Relaxed structures: amorphous Ge50Si11S39

A learned potential made each cell by melting and quenching, and DFT then relaxed it at 0 K.

A cell of the glass, with its volume free (50 Ge, 39 S and 11 Si atoms), relaxed in r2SCAN+rVV10:
100
Lattice="13.3554 0 0 0 13.3554 0 0 0 13.3554" pbc="T T T"
S 4.592 6.814 0.067
Ge 3.212 3.567 0.364
Ge 5.4 4.719 0.663
Si 11.344 4.887 0.669
Ge 1.474 5.231 0.99
S 4.83 11.594 0.984
S 11.437 7.001 1.086
S 12.127 10.587 1.119
S 2.442 9.268 1.193
Si 11.952 12.734 1.263
S 6.945 0.934 1.436
Si 9.351 6.728 1.435
S 9.379 4.565 1.523
S 13.033 3.939 1.56
Ge 1.915 12.981 1.658
Si 3.725 7.734 1.801
S 10.1 0.273 1.888
Ge 3.156 1.805 2.077
Si 6.256 12.377 2.273
S 7.864 11.071 2.629
S 13.317 0.167 2.681
Ge 3.235 11.03 2.676
S 2.296 6.369 2.85
Ge 5.436 1.654 3.108
S 5.169 8.523 3.133
Ge 5.854 4.731 3.163
S 8.784 7.658 3.24
Si 9.39 12.344 3.462
S 2.234 2.925 3.814
Ge 6.696 6.959 3.846
S 10.767 10.833 3.904
S 12.721 8.225 4.002
S 5.418 12.982 4.132
Ge 3.532 4.768 4.154
Ge 7.12 2.967 4.429
Ge 11.604 6.192 4.533
S 11.349 2.479 5.116
S 8.755 0.03 5.247
S 0.616 11.224 5.437
S 2.252 8.049 5.549
S 0.123 5.113 5.564
Si 0.381 9.103 5.617
Ge 11.762 11.694 5.706
S 5.011 10.189 5.873
Ge 10.766 0.61 6.218
Ge 5.304 3.236 6.313
Ge 7.194 7.085 6.301
Si 12.479 3.566 6.581
Ge 3.356 4.79 6.642
Ge 7.33 4.612 6.747
Si 3.836 8.652 6.788
Ge 11.111 6.806 6.997
Ge 4.962 6.626 7.223
S 3.488 12.806 7.243
S 0.607 2.356 7.547
Ge 10.828 10.321 7.497
Ge 9.269 8.314 7.59
Ge 12.574 8.627 7.623
Si 4.67 11.146 7.718
Ge 11.19 4.757 8.277
Ge 5.321 2.258 8.579
Ge 8.825 4.27 8.674
S 3.308 9.674 8.661
S 6.517 11.08 8.728
Ge 10.786 0.766 8.81
S 7.084 0.865 8.763
S 1.489 6.207 8.885
Ge 3.561 0.569 9.215
S 0.109 11.691 9.369
Ge 11.151 11.772 9.43
Ge 12.873 1.955 9.506
Ge 5.371 6.319 9.607
Ge 0.345 8.049 9.641
Ge 8.724 2.042 9.665
S 8.906 8.956 9.933
Ge 4.877 3.956 10.319
Ge 7.782 5.777 10.342
Ge 12.373 4.211 10.364
Ge 1.608 1.221 10.617
Ge 4.13 8.3 10.608
Si 5.881 11.375 10.767
S 3.984 12.34 10.82
Ge 1.198 5.17 10.854
Ge 9.717 10.891 11.229
Ge 2.721 3.331 11.331
Ge 9.511 7.201 11.331
Ge 1.843 8.816 11.497
Ge 0.617 10.989 11.48
Ge 12.031 7.709 11.568
S 5.682 9.498 11.711
Ge 6.768 4.167 11.901
S 8.061 2.265 11.982
S 7.284 12.384 11.99
S 10.838 4.21 12.053
Ge 11.838 10.108 12.265
Ge 6.02 0.914 12.495
Ge 0.782 6.85 12.589
Ge 1.148 13.118 12.592
S 12.262 0.315 12.715
S 8.315 7.725 13.233

A cell of the glass, with its volume free (50 Ge, 39 S and 11 Si atoms), relaxed in r2SCAN+rVV10:
100
Lattice="13.4691 0 0 0 13.4691 0 0 0 13.4691" pbc="T T T"
Ge 2.774 1.679 0.435
S 8.433 10.89 0.538
Ge 3.055 7.081 0.554
Ge 4.942 10.567 0.646
S 6.405 0.352 0.737
S 2.496 3.925 0.719
S 10.699 5.371 0.658
Ge 0.68 10.167 0.699
Ge 0.527 0.808 0.792
Ge 6.966 9.113 0.767
Ge 10.703 10.3 1.227
Si 0.444 4.113 1.315
Ge 12.599 8.203 1.327
S 11.222 12.583 1.282
S 5.247 6.506 1.486
Ge 4.607 1.027 1.903
S 12.954 2.347 2.031
Ge 0.964 12.201 2.062
S 0.188 5.453 2.947
Ge 3.202 12.796 2.939
Ge 2.229 6.452 3.138
S 7.232 8.957 3.065
Ge 4.331 5.042 3.191
Ge 4.71 10.941 3.192
S 7.513 3.317 3.329
Si 5.543 7.73 3.289
Si 10.511 12.509 3.292
S 8.648 0.109 3.443
Ge 5.341 2.774 3.518
S 10.223 10.421 3.501
S 3.804 8.929 3.67
Si 8.792 2.012 4.437
Ge 0.288 12.58 4.428
S 10.627 3.11 4.577
S 5.73 6.185 4.685
S 13.297 9.118 4.686
S 11.707 13.371 4.803
Ge 2.328 0.314 4.989
S 5.583 11.786 5.325
S 4.93 2.54 5.725
Ge 2.119 6.266 5.654
Ge 0.695 4.123 5.794
S 11.687 6.213 5.852
Ge 0.543 10.75 6.006
Ge 2.612 2.451 6.065
Ge 0.068 7.449 6.147
Ge 9.115 10.966 6.24
Si 3.65 12.271 6.323
S 8.378 1.836 6.528
S 2.762 10.356 6.527
Si 10.337 2.749 6.673
Ge 6.747 10.462 6.986
Ge 3.632 6.844 7.511
S 11.827 1.567 7.63
Ge 5.34 4.952 7.845
Si 11.831 5.48 7.843
S 9.793 9.318 7.794
S 9.982 4.405 7.965
S 0.274 4.522 8.121
Ge 5.423 8.515 8.109
S 4.184 13.125 8.238
Ge 13.158 10.575 8.301
S 9.556 12.501 8.33
Ge 2.783 1.679 8.448
Ge 6.792 12.684 8.382
Ge 13.444 8.133 8.5
Si 10.852 10.84 8.817
Ge 10.145 1.215 9.229
S 6.469 6.642 9.243
S 11.696 6.966 9.355
Ge 3.737 3.823 9.463
Ge 2.098 7.384 9.457
Ge 1.308 11.206 10.024
Ge 1.709 0.198 10.251
S 7.009 1.827 10.369
Ge 5.188 9.554 10.353
Ge 1.964 5.235 10.736
Ge 6.559 11.563 10.713
Ge 2.812 9.414 10.752
Ge 4.961 2.539 11.118
S 11.142 0.086 11.192
S 8.78 4.736 11.152
Ge 10.968 11.209 11.186
Ge 5.832 7.372 11.39
S 8.946 8.38 11.401
S 12.133 3.854 11.602
Ge 8.641 10.569 11.731
Ge 3.577 0.63 11.845
Ge 13.339 0.129 11.965
Si 7.701 3.058 11.95
S 3.838 6.111 12.014
Ge 13.317 11.133 12.044
Si 10.221 4.034 12.542
Ge 5.31 12.534 12.685
S 13.365 7.187 12.786
S 5.902 3.64 12.891
Ge 7.812 7.042 12.988
S 9.223 2.288 13.236
Si 12.638 5.217 13.198
Ge 2.884 9.452 13.289

A cell of the glass, with its volume free (50 Ge, 39 S and 11 Si atoms), relaxed in r2SCAN+rVV10:
100
Lattice="13.5422 0 0 0 13.5422 0 0 0 13.5422" pbc="T T T"
Ge 3.767 8.002 0.012
Si 8.704 12.697 0.021
Ge 4.962 5.748 0.17
S 10.23 6.925 0.153
Ge 0.015 7.884 0.189
Ge 0.921 5.485 0.588
Ge 10.987 10.496 0.857
S 2.018 9.198 0.95
S 4.584 13.073 1.025
S 7.966 0.823 1.231
S 8.752 10.958 1.189
Ge 0.729 12.802 1.257
S 6.79 6.632 1.378
Ge 0.372 1.685 1.454
Ge 11.514 2.098 1.724
Ge 2.597 2.688 1.831
Ge 3.06 5.085 1.764
Si 11.117 6.139 1.936
Ge 12.662 4.366 2.007
S 12.289 12.142 2.189
S 12.611 7.676 2.493
S 5.173 9.839 2.668
Ge 2.915 9.705 2.987
Ge 2.117 12.027 3.123
Ge 11.152 9.453 3.296
S 9.653 5.737 3.382
Ge 4.223 13.272 3.457
Ge 11.276 0.288 3.563
S 5.731 3.321 3.758
Ge 3.808 2.088 3.853
Ge 2.32 5.546 4.092
Ge 13.497 4.725 4.345
S 9.769 12.321 4.35
Ge 2.56 7.914 4.588
S 6.17 6.783 4.688
Ge 10.356 7.464 4.702
Si 5.602 9.95 4.78
S 7.723 9.828 5.117
Ge 12.798 10.243 5.076
Ge 0.832 12.192 5.182
Ge 12.93 0.57 5.356
Ge 5.09 12.182 5.528
Ge 5.673 4.673 5.563
Ge 12.451 6.521 5.693
Ge 8.091 7.68 5.688
Ge 0.319 2.738 5.789
Ge 0.53 8.347 5.808
Ge 2.706 2.513 6.016
Ge 4.585 8.091 5.989
Ge 3.276 4.89 6.337
S 7.697 4.1 6.434
S 8.16 0.793 6.641
S 11.208 9.997 6.699
Ge 2.825 12.218 6.68
Ge 9.658 12.566 6.666
Si 6.46 13.283 7.291
Si 11.727 0.082 7.366
S 11.781 5.943 7.732
Ge 3.195 0.881 7.765
S 7.977 7.361 7.915
Ge 5.666 9.426 7.888
Ge 1.4 8.557 8.038
Ge 3.23 10.24 8.063
S 5.34 1.329 8.193
Si 7.819 5.243 8.187
Ge 13.445 2.748 8.261
Ge 2.308 6.171 8.359
S 11.386 1.868 8.503
S 12.93 12.297 8.627
Si 11.922 10.377 8.683
Ge 0.057 5.123 8.797
S 6.797 11.813 8.81
Ge 9.135 12.234 9.132
S 9.369 4.641 9.526
Ge 1.743 1.615 9.617
S 6.195 4.769 9.566
S 13.292 9.009 9.572
S 5.178 8.141 9.839
S 10.144 10.207 9.811
S 3.23 11.141 10.168
Ge 3.859 6.122 10.444
S 2.604 3.427 10.82
Si 7.849 5.175 10.909
S 13.026 5.599 10.908
Si 3.955 9.406 11.065
S 7.82 7.2 11.554
S 2.417 7.937 11.594
Ge 1.499 0.51 11.88
Ge 0.737 4.118 12.063
S 7.08 12.635 12.152
Ge 13.243 1.981 12.618
S 5.346 2.114 12.598
S 1.026 11.994 12.712
S 10.581 12.993 12.658
Ge 10.71 1.817 12.754
S 8.051 4.186 12.763
S 4.996 9.779 12.847
Ge 3.395 1.339 13.441
Si 8.196 6.24 13.414
Si 6.293 0.478 13.532

A cell of the glass, with its volume free (50 Ge, 39 S and 11 Si atoms), relaxed in r2SCAN+rVV10:
100
Lattice="13.4247 0 0 0 13.4247 0 0 0 13.4247" pbc="T T T"
S 5.432 12.69 0.12
S 10.882 4.706 0.43
S 12.167 0.711 0.452
S 11.49 8.149 0.543
S 7.773 6.881 0.735
Ge 10.823 12.245 0.738
S 5.021 2.51 0.889
Ge 8.903 0.383 1.036
S 0.604 5.607 1.093
Ge 4.793 9.458 1.149
Ge 7.256 10.04 1.065
Ge 1.583 7.618 1.212
Si 11.993 6.222 1.389
Ge 4.005 7.18 1.718
Ge 7.001 12.444 1.767
S 0.633 11.168 1.962
Si 11.597 1.357 2.378
S 9.577 1.971 2.497
Ge 11.174 8.705 2.814
Ge 0.345 9.013 2.86
S 2.079 0.63 2.969
Ge 8.37 9.046 3.035
S 12.911 2.835 3.224
Ge 3.985 10.601 3.22
S 8.172 4.941 3.25
S 11.545 6.507 3.445
Si 2.009 11.979 3.427
S 12.007 13.198 3.792
Ge 5.913 11.852 3.942
Ge 4.847 6.812 3.999
Ge 7.38 6.918 3.972
Si 0.261 1.053 4.105
S 4.959 2.987 4.486
S 7.408 10.324 4.681
S 1.763 4.607 4.993
Ge 1.538 8.504 5.015
Ge 3.999 8.88 4.969
Ge 3.972 4.842 5.32
S 7.782 1.307 5.435
Si 8.284 4.588 5.356
Si 6.595 3.047 5.843
Ge 1.297 12.116 5.773
S 5.216 12.934 5.941
S 10.159 3.749 5.997
S 0.744 0.881 6.15
S 8.042 6.569 6.134
Ge 1.183 6.372 6.279
S 11.905 8.95 6.314
Ge 0.472 9.932 6.67
Si 9.367 1.923 6.761
S 10.688 0.29 7.05
Ge 5.287 9.233 7.088
S 9.074 10.015 7.128
Ge 3.33 12.222 7.147
Ge 4.419 4.722 7.77
Ge 6.864 13.031 7.85
S 5.958 3.096 7.89
Ge 5.218 7.018 8.074
Ge 2.718 7.119 8.071
Si 10.875 9.558 8.093
Ge 7.147 10.533 8.2
S 12.882 3.385 8.266
S 3.157 0.544 8.522
Ge 0.213 5.493 8.522
Ge 1.543 9.179 8.745
Ge 3.689 10.317 8.654
S 8.731 2.146 8.792
S 12.048 11.217 8.771
Si 10.116 0.568 9.108
S 10.459 7.918 9.385
Ge 2.628 4.855 9.671
Ge 5.037 13.315 9.662
S 9.01 12.423 10.046
Si 12.042 3.132 10.225
Ge 12.342 6.894 10.251
S 11.714 1.021 10.417
Ge 5.632 7.566 10.417
S 10.178 4.168 10.481
Ge 6.621 9.815 10.54
Ge 0.293 8.782 10.811
Ge 4.588 11.152 10.803
S 7.333 6.09 10.879
S 5.148 1.768 10.999
Ge 1.943 2.592 10.994
Ge 12.356 10.781 11.002
Ge 3.54 6.638 11.354
S 0.584 12.247 11.442
S 13.406 3.714 11.725
Ge 10.792 5.802 11.883
Ge 10.133 11.538 11.881
Ge 8.825 7.336 12.234
Ge 8.38 9.788 12.241
Ge 2.079 8.366 12.323
S 8.031 1.487 12.689
Ge 3.33 10.394 12.774
Si 5.941 1.217 12.891
Ge 3.353 3.511 13.115
Ge 6.976 4.917 13.114
Ge 4.516 5.614 13.337
Ge 1.842 12.342 13.385

A cell of the glass, with its volume free (50 Ge, 39 S and 11 Si atoms), relaxed in r2SCAN+rVV10:
100
Lattice="13.3761 0 0 0 13.3761 0 0 0 13.3761" pbc="T T T"
S 7.053 1.366 0.192
S 4.896 10.391 0.176
Ge 9.514 12.588 0.152
Ge 10.815 6.751 0.379
S 1.158 6.583 0.701
Si 3.113 11.38 0.652
S 11.674 8.825 0.769
Si 0.872 2.641 0.928
S 5.135 4.383 0.951
S 0.356 0.57 1.238
Si 9.79 9.568 1.305
S 12.475 3.729 1.366
S 3.887 13.211 1.401
S 8.554 4.496 1.833
S 1.939 10.269 2.233
S 10.587 11.405 2.19
Si 2.181 0.659 2.342
Si 7.479 1.166 2.254
S 2.433 2.758 2.44
S 8.519 8.318 2.443
Si 6.573 4.269 2.556
Ge 9.735 6.334 2.55
S 9.567 1.273 2.789
Ge 3.792 8.548 2.839
S 7.175 12.469 2.759
Si 9.209 12.627 3.386
S 6.242 2.352 3.48
Ge 1.262 5.974 3.641
S 5.957 5.805 3.888
S 4.536 10.551 4.107
Si 2.427 11.131 4.203
S 1.979 13.214 4.309
Ge 0.12 2.704 4.464
S 2.676 7.56 4.644
Ge 12.221 9.485 4.785
Ge 10.649 5.906 4.882
S 11.18 3.642 5.025
Ge 12.815 7.057 5.042
S 9.708 12.13 5.333
S 7.385 9.192 5.367
S 1.699 4.163 5.575
Si 6.719 5.438 5.901
Ge 0.965 10.27 5.897
Ge 5.609 10.213 6.232
Ge 8.379 0.412 6.356
S 6.764 3.404 6.454
S 3.79 1.894 6.626
Ge 8.891 6.19 6.64
S 0.111 1.612 6.744
Ge 6.111 12.57 6.826
S 4.956 6.258 6.998
Ge 2.047 8.406 7.045
Ge 11.098 9.553 7.024
Si 1.934 2.694 7.124
Ge 8.81 8.643 7.103
Ge 12.238 3.739 7.152
Ge 0.232 6.646 7.41
Ge 4.464 8.51 7.614
Ge 0.706 11.715 7.935
Ge 4.509 0.427 8.258
Ge 11.606 11.593 8.376
Ge 9.992 0.132 8.53
Ge 10.608 2.554 8.462
Ge 9.189 4.606 8.585
Ge 11.864 7.843 8.7
Ge 7.689 12.131 8.693
Ge 6.866 3.767 8.768
Ge 7.933 9.752 9.11
S 1.933 3.294 9.218
Ge 4.91 5.286 9.237
S 1.36 9.854 9.332
Ge 2.369 13.117 9.32
Ge 0.93 5.444 9.488
Ge 6.142 1.597 9.849
Ge 5.694 8.953 9.774
S 6.612 6.837 9.884
Ge 10.527 6.141 9.972
Ge 11.939 2.505 10.563
S 2.48 6.627 10.604
Ge 13.095 8.778 10.678
Ge 11.482 10.609 10.653
Ge 2.943 11.052 10.671
Ge 0.98 1.59 10.945
Ge 12.4 4.874 10.914
Ge 9.508 0.331 10.963
Ge 7.003 12.898 10.961
Ge 9.404 9.353 11.09
S 4.669 2.445 11.432
S 7.553 4.273 11.8
Ge 4.105 9.071 11.775
Ge 9.261 7.036 11.865
S 11.355 12.43 12.021
S 10.261 2.149 12.07
Ge 6.828 6.478 12.266
Ge 1.627 8.039 12.275
S 1.752 3.248 12.528
S 1.655 11.635 12.533
Si 6.084 3.172 12.831
S 8.539 10.39 13.06
Ge 12.794 5.441 13.269

A cell of the glass, with its volume free (50 Ge, 39 S and 11 Si atoms), relaxed in r2SCAN+rVV10:
100
Lattice="13.297 0 0 0 13.297 0 0 0 13.297" pbc="T T T"
S 10.564 3.867 0.029
Ge 8.959 8.048 0.109
Ge 4.963 9.677 0.194
Ge 9.86 12.02 0.259
Ge 12.27 7.235 0.641
S 7.073 8.689 1.278
S 3.601 12.817 1.34
S 7.915 12.211 1.374
Ge 3.144 4.596 1.593
S 11.584 12.726 1.594
Ge 0.387 1.775 1.734
Si 6.167 2.778 1.68
S 10.257 7.161 1.677
S 0.932 3.983 1.786
Ge 0.854 11.236 2.049
S 6.855 4.763 2.131
S 4.105 2.647 2.187
S 0.375 6.88 2.364
Si 7.515 10.469 2.449
Ge 11.27 1.544 2.487
Ge 1.886 0.037 2.777
S 2.414 9.678 2.758
S 12.38 10.126 2.988
S 7.086 1.698 3.278
S 3.568 6.048 3.338
Si 0.618 8.745 3.318
S 5.764 11.073 3.494
Si 7.146 3.729 3.967
S 8.791 9.823 4.007
S 9.118 3.996 4.723
Ge 0.301 4.105 4.863
S 12.474 1.93 5.023
S 2.483 3.107 5.03
S 11.327 6.281 4.967
Si 3.763 4.794 5.05
Si 6.947 10.2 5.063
Ge 2.38 12.965 5.217
Ge 9.131 1.516 5.434
S 5.797 4.164 5.55
S 0.825 8.434 5.471
S 5.706 8.56 5.53
Ge 9.135 6.174 5.851
Ge 4.571 0.69 6.014
Si 0.318 0.509 6.177
Ge 1.164 10.832 6.237
S 12.46 11.982 6.231
Si 12.212 7.603 6.329
S 7.543 11.52 6.586
S 10.724 9.031 6.695
S 3.459 6.055 6.768
Ge 6.793 7.052 6.853
Ge 7.811 2.068 7.503
Ge 0.258 4.447 7.464
Ge 5.503 12.143 7.524
S 10.071 1.402 7.618
Ge 3.447 2.067 7.93
S 9.586 5.478 8.026
S 13.07 6.681 8.032
Ge 2.653 4.416 8.18
Ge 1.14 1.198 8.351
Ge 11.227 10.309 8.573
Si 7.993 4.24 8.657
Ge 1.291 10.258 8.691
Ge 7.423 8.688 8.762
S 3.34 9.009 8.911
Ge 6.744 0.441 8.964
Ge 5.448 10.202 9.169
Ge 12.844 2.9 9.261
S 6.115 5.063 9.365
Ge 12.777 8.75 9.742
Ge 1.726 12.476 9.692
Ge 10.683 1.768 9.848
Ge 9.043 10.303 9.825
Ge 4.819 1.568 9.886
S 8.734 3.437 10.536
Ge 6.67 7.003 10.477
S 11.391 12.6 10.619
Ge 2.509 4.933 10.712
Ge 7.842 12.348 10.659
S 11.14 6.084 10.897
Ge 3.876 12.838 10.905
S 1.347 6.931 11.004
Si 2.958 8.318 10.968
Ge 0.582 3.542 11.377
Ge 5.677 11.196 11.44
Ge 0.157 12.753 11.534
Si 9.634 4.929 11.756
Ge 9.588 0.439 11.851
Ge 4.809 2.662 12.101
Ge 4.887 7.484 12.103
Ge 12.309 9.073 12.247
Ge 10.008 9.89 12.163
S 2.579 10.023 12.209
S 7.922 6.1 12.378
Ge 4.156 5.092 12.584
Ge 12.407 5.097 12.642
Ge 0.875 1.489 12.681
Ge 3.223 0.856 12.859
Ge 0.522 10.805 12.964
S 6.761 2.044 13.103
